Relaxed surfaces of Dy2Re2Si2B (C2/m)

Miller indices refer to the conventional cell with roughly a = 10.9 Å, b = 4.0 Å, c = 6.9 Å, beta = 126.2°. A slab's termination, or an adsorbate's site, needn't be the most stable one. Unless it was free, the lattice is the bulk crystal's, which may come from another functional.

A (001) slab (2 B, 4 Dy, 4 Re and 4 Si atoms), relaxed in RPBE:
14
Lattice="4.058 0 0 -2.029 5.4633 0 0 0 24.6303" pbc="T T F"
Si 2.029 2.666 7.629
Dy 0 5.038 7.795
Re 0 1.992 8.99
B 0 0 9.469
Re 2.029 3.487 10.032
Dy 2.029 0.406 11.22
Si 0 2.841 11.333
Si 0 1.277 13.297
Dy 2.029 3.711 13.41
Re 2.029 0.631 14.598
B 0 4.118 15.162
Re 0 2.125 15.641
Dy 2.029 4.542 16.836
Si 2.029 1.451 17.002

A (001) slab with C added as an adsorbate (4 B, 1 C, 8 Dy, 8 Re and 8 Si atoms), relaxed in RPBE with the first 18 atoms held:
29
Lattice="2.029 5.4633 0 -8.1159 0 0 0 0 24.6303" pbc="T T F"
Si -6.087 2.666 6.379
Si -2.029 2.666 6.379
Dy -4.058 5.038 6.545
Dy 0 5.038 6.545
Re -4.058 1.992 7.74
Re 0 1.992 7.74
B -4.058 0 8.219
B 0 0 8.219
Re -6.087 3.487 8.782
Re -2.029 3.487 8.782
Dy -6.087 0.406 9.97
Dy -2.029 0.406 9.97
Si -4.058 2.841 10.083
Si 0 2.841 10.083
Si -4.058 1.277 12.047
Si 0 1.277 12.047
Dy -6.087 3.711 12.16
Dy -2.029 3.711 12.16
Re -6.076 0.61 13.346
Re -2.035 0.661 13.355
B -4.075 4.095 13.841
B -0.004 4.153 14.239
Re -4.126 2.146 14.378
Re 0.134 2.092 14.367
C -0.061 5.288 15.317
Si -1.976 1.651 15.636
Dy -5.934 4.499 15.647
Dy -2.26 4.523 15.648
Si -6.08 1.398 15.841

A (001) slab with C added as an adsorbate (4 B, 1 C, 8 Dy, 8 Re and 8 Si atoms), relaxed in RPBE with the first 18 atoms held:
29
Lattice="2.029 5.4633 0 -8.1159 0 0 0 0 24.6303" pbc="T T F"
Si -6.087 2.666 6.379
Si -2.029 2.666 6.379
Dy -4.058 5.038 6.545
Dy 0 5.038 6.545
Re -4.058 1.992 7.74
Re 0 1.992 7.74
B -4.058 0 8.219
B 0 0 8.219
Re -6.087 3.487 8.782
Re -2.029 3.487 8.782
Dy -6.087 0.406 9.97
Dy -2.029 0.406 9.97
Si -4.058 2.841 10.083
Si 0 2.841 10.083
Si -4.058 1.277 12.047
Si 0 1.277 12.047
Dy -6.087 3.711 12.16
Dy -2.029 3.711 12.16
Re -2.014 0.62 13.297
Re -6.115 0.7 13.413
B 0.028 4.124 13.78
B -4.041 4.166 13.929
Re -4.033 2.162 14.363
Re 0.126 2.186 14.512
Dy -1.966 4.459 15.61
Si -2.075 1.356 15.684
Dy -6.074 4.58 15.658
Si -5.82 1.377 15.916
C 0.845 2.598 16.23
